Relaxed surfaces of AlC4Si4N (R3m)

Miller indices refer to the conventional cell with roughly a = 3.1 Å, c = 37.7 Å. A slab's termination, or an adsorbate's site, needn't be the most stable one. Unless it was free, the lattice is the bulk crystal's, which may come from another functional.

A (0 1 -1 20) slab (7 Al, 28 C, 7 N and 28 Si atoms), relaxed in r2SCAN with the first 30 atoms held:
70
Lattice="3.0812 0 0 0 21.8037 0 0 0 23.307" pbc="T T F"
N 0 9.819 10.046
Si 1.541 2.258 10.145
Si 1.541 6.615 10.139
Al 1.541 10.962 10.121
Si 1.541 19.704 10.15
C 0 1.18 10.162
C 0 5.539 10.159
C 0 14.272 10.175
Si 1.541 15.346 10.153
C 0 18.626 10.166
N 1.541 7.642 11.589
Si 0 0.081 11.688
C 1.541 3.361 11.702
Si 0 4.437 11.682
Al 0 8.785 11.663
C 1.541 12.094 11.718
Si 0 13.169 11.696
C 1.541 16.449 11.709
Si 0 17.527 11.692
C 1.541 20.806 11.705
N 0 5.465 13.132
C 0 1.184 13.245
Si 1.541 2.26 13.225
Al 1.541 6.608 13.206
Si 1.541 10.992 13.239
Si 1.541 15.35 13.235
C 0 18.629 13.248
Si 1.541 19.707 13.231
C 0 9.917 13.261
C 0 14.272 13.252
N 0 14.261 6.992
C 0 1.227 7.089
C 0 5.582 7.077
C 0 9.926 7.07
C 0 18.644 7.087
Al 1.541 15.16 7.165
Si 1.541 2.061 7.312
Si 1.541 6.42 7.304
Si 1.541 10.766 7.305
Si 1.541 19.475 7.316
Si 0 4.459 8.548
Si 0 8.816 8.545
N 1.541 12.028 8.48
Al 0 13.192 8.484
Si 0 0.085 8.551
C 1.541 3.397 8.594
C 1.541 7.75 8.597
C 1.541 16.475 8.631
Si 0 17.499 8.58
C 1.541 20.832 8.59
N 1.541 3.317 14.655
Si 0 0.131 14.835
Al 0 4.42 14.76
C 1.541 7.744 14.847
C 1.541 12.133 14.818
Si 0 13.194 14.837
C 1.541 16.492 14.812
Si 0 17.544 14.836
C 1.541 20.884 14.833
Si 0 8.821 14.851
Al 1.541 2.148 16.115
Si 1.541 6.38 16.083
Si 1.541 10.811 16.089
Si 1.541 15.162 16.088
Si 1.541 19.515 16.08
N 0 1.242 16.212
C 0 5.514 16.347
C 0 9.962 16.317
C 0 14.324 16.317
C 0 18.687 16.308

A (11-20) slab (7 Al, 28 C, 7 N and 28 Si atoms), relaxed in r2SCAN:
70
Lattice="5.3368 0 0 1.7789 12.6072 0 0 0 23.1636" pbc="T T F"
C 5.277 1.953 6.939
C 3.506 4.468 6.97
C 1.739 6.974 6.973
C 5.313 9.491 6.97
N 3.499 11.846 7.008
Al 0.128 0.104 7.112
Si 3.71 2.707 7.207
Si 1.926 5.212 7.211
Si 5.498 7.726 7.205
Si 3.72 10.208 7.212
Al 2.678 0.008 8.447
Si 0.845 2.559 8.434
Si 4.419 5.093 8.447
Si 6.212 10.124 8.449
C 2.613 1.952 8.477
C 0.838 4.456 8.483
C 4.408 6.981 8.487
Si 2.645 7.601 8.451
C 2.632 9.488 8.501
N 6.214 11.891 8.484
Al 5.329 0.008 10.047
C 5.317 1.971 10.033
C 3.542 4.481 10.035
C 1.769 6.993 10.038
C 5.334 9.517 10.038
N 3.554 11.894 10.038
Si 3.539 2.572 10.052
Si 1.762 5.087 10.053
Si 5.329 7.609 10.053
Si 3.554 10.12 10.057
Al 2.657 0.002 11.582
C 2.637 1.962 11.582
Si 0.857 2.563 11.582
C 0.86 4.47 11.582
Si 4.419 5.081 11.582
C 4.425 6.988 11.582
Si 2.647 7.597 11.582
C 2.651 9.505 11.582
Si 6.211 10.117 11.582
N 6.217 11.893 11.582
Al 5.329 0.008 13.116
C 5.317 1.971 13.13
Si 3.539 2.572 13.111
C 3.542 4.481 13.129
Si 1.762 5.087 13.111
C 1.769 6.993 13.126
Si 5.329 7.609 13.11
C 5.334 9.517 13.125
Si 3.554 10.12 13.107
N 3.554 11.894 13.126
Al 2.678 0.008 14.717
C 2.613 1.952 14.686
Si 0.845 2.559 14.73
C 0.838 4.456 14.681
Si 4.419 5.093 14.717
C 4.408 6.981 14.677
Si 2.645 7.601 14.713
C 2.632 9.488 14.663
Si 6.212 10.124 14.714
N 6.214 11.891 14.68
Si 3.71 2.707 15.957
Si 1.926 5.212 15.952
Si 5.498 7.726 15.959
Si 3.72 10.208 15.952
Al 0.128 0.104 16.051
C 5.277 1.953 16.225
C 3.506 4.468 16.194
C 1.739 6.974 16.19
C 5.313 9.491 16.194
N 3.499 11.846 16.155

A (0001) slab (1 Al, 4 C, 1 N and 4 Si atoms), relaxed in r2SCAN with the first 3 atoms held:
10
Lattice="3.0812 0 0 -1.5406 2.6684 0 0 0 24.6197" pbc="T T F"
C 0 1.779 11.994
Si 0 0 12.6
N 0 0 14.376
C 0 0 7.117
Si 1.541 0.889 7.482
C 1.541 0.889 9.492
Si 0 1.779 10.058
Al 1.541 0.889 15.061
C 1.541 0.889 17.091
Si 0 1.779 17.457

A (0 1 -1 11) slab (5 Al, 20 C, 5 N and 20 Si atoms), relaxed in r2SCAN with the first 20 atoms held:
50
Lattice="3.0812 0 0 1.5406 15.9584 0 0 0 24.362" pbc="T T F"
C 3.081 7.859 10.237
Si 3.081 2.183 10.336
C 1.541 1.161 10.669
Si 3.081 11.417 10.747
C 1.541 10.393 11.078
Si 1.541 4.716 11.176
C 3.081 3.69 11.505
Al 1.541 13.936 11.576
N 3.081 12.821 11.836
Si 3.081 7.249 12.016
C 1.541 6.223 12.345
Si 1.541 0.547 12.444
C 1.541 15.483 12.777
Si 1.541 9.781 12.855
C 3.081 8.757 13.186
Si 3.081 3.08 13.284
C 1.541 2.054 13.613
Al 3.081 12.3 13.684
N 1.541 11.185 13.944
Si 1.541 5.613 14.124
C 3.081 6.973 7.283
Si 1.541 7.863 7.295
Al 3.081 1.078 7.538
N 1.54 0.208 7.646
Si 3.081 10.572 7.602
C 1.541 9.528 8.062
C 3.081 2.857 8.409
Si 1.54 3.808 8.444
Si 1.541 12.988 8.827
C 3.081 12.043 8.911
Si 3.081 6.388 9.032
C 1.541 5.354 9.384
Al 3.081 15.569 9.398
N 1.541 14.474 9.711
Si 1.541 8.896 9.903
C 3.081 4.58 14.421
Si 1.54 14.905 14.595
C 3.081 13.904 14.882
Si 3.081 8.202 15.007
C 1.54 7.158 15.257
Si 1.54 1.471 15.465
C 3.081 0.501 15.555
N 3.081 9.543 16.027
Al 1.54 10.512 15.992
C 1.54 3.049 16.401
Si 3.081 4.007 16.39
Si 3.081 12.955 16.449
Si 1.54 6.289 16.877
C 1.54 12.247 16.915
C 3.081 5.57 17.355
